Relaxed surfaces of Mo3GaSi5 (Fmm2)

Miller indices refer to the conventional cell with roughly a = 4.6 Å, b = 13.7 Å, c = 7.9 Å. A slab's termination, or an adsorbate's site, needn't be the most stable one. Unless it was free, the lattice is the bulk crystal's, which may come from another functional.

A (001) slab (3 Ga, 9 Mo and 15 Si atoms), relaxed in r2SCAN with the first 9 atoms held:
27
Lattice="4.5353 0 0 -2.2676 6.8072 0 0 0 25.217" pbc="T T F"
Ga 2.268 0 11.271
Si 0 2.238 11.317
Si 2.268 4.569 11.317
Mo 0 0 12.627
Mo 2.268 2.31 12.649
Mo 0 4.498 12.649
Si 2.268 0 13.906
Si 0 2.281 13.946
Si 2.268 4.526 13.946
Ga 0 0 7.256
Si 2.268 2.27 7.545
Si 0 4.537 7.545
Mo 2.268 0 8.581
Mo 0 2.303 8.729
Mo 2.268 4.505 8.729
Si 0 0 9.939
Si 2.268 2.286 10.015
Si 0 4.521 10.015
Ga 0 0 15.228
Si 2.268 2.243 15.262
Si 0 4.564 15.262
Mo 0 2.309 16.562
Mo 2.268 4.498 16.562
Mo 2.268 0 16.71
Si 0 0 17.733
Si 2.268 2.307 17.752
Si 0 4.5 17.752

A (131) slab (4 Ga, 12 Mo and 20 Si atoms), relaxed in r2SCAN with the first 12 atoms held:
36
Lattice="4.5813 0 0 1.2141 9.0155 0 0 0 25.5348" pbc="T T F"
Mo 2.224 0.805 11.257
Mo 1.121 3.848 11.275
Mo 4.561 6.876 11.31
Ga 3.422 2.996 12.256
Si 2.259 5.962 12.253
Si 5.718 9.014 12.294
Si 1.132 2.141 13.241
Si 3.434 8.128 13.248
Si 4.556 5.142 13.264
Mo 1.102 7.236 14.232
Mo 3.366 1.264 14.251
Mo 2.224 4.292 14.286
Si 3.482 1.297 7.547
Si 2.405 4.289 7.536
Si 1.232 7.36 7.494
Mo 4.607 3.378 8.335
Mo 3.47 6.496 8.307
Mo 1.151 0.438 8.373
Si 2.253 2.563 9.314
Ga 1.14 5.581 9.257
Si 4.587 8.549 9.292
Si 3.449 4.725 10.231
Si 4.547 1.695 10.273
Si 2.304 7.71 10.279
Ga 1.093 0.407 15.225
Si 4.51 3.381 15.221
Si 3.385 6.436 15.293
Si 2.213 2.564 16.238
Si 1.097 5.566 16.238
Si 4.598 8.542 16.273
Mo 4.42 1.702 17.214
Mo 3.303 4.618 17.153
Mo 2.21 7.693 17.183
Si 2.086 0.803 17.96
Si 0.971 3.834 17.997
Ga 4.492 6.758 18.185

A (010) slab (2 Ga, 6 Mo and 10 Si atoms), relaxed in RPBE with the first 9 atoms held:
18
Lattice="4.5803 0 0 -2.2902 4.0285 0 0 0 26.069" pbc="T T F"
Si 2.29 1.304 6.093
Si 0 2.701 6.116
Mo 2.29 4.022 6.156
Si 2.29 2.706 8.337
Mo 0 4.002 8.325
Si 0 1.313 8.375
Ga 2.29 1.374 10.654
Si 0 2.736 10.654
Mo 2.29 4.026 10.654
Si 0 1.329 12.905
Si 2.29 2.691 12.972
Mo 0 3.998 12.993
Si 0 2.685 15.246
Mo 2.29 4.01 15.19
Si 2.29 1.305 15.256
Si 2.29 2.72 17.421
Mo 0 4.026 17.433
Ga 0 1.35 17.67
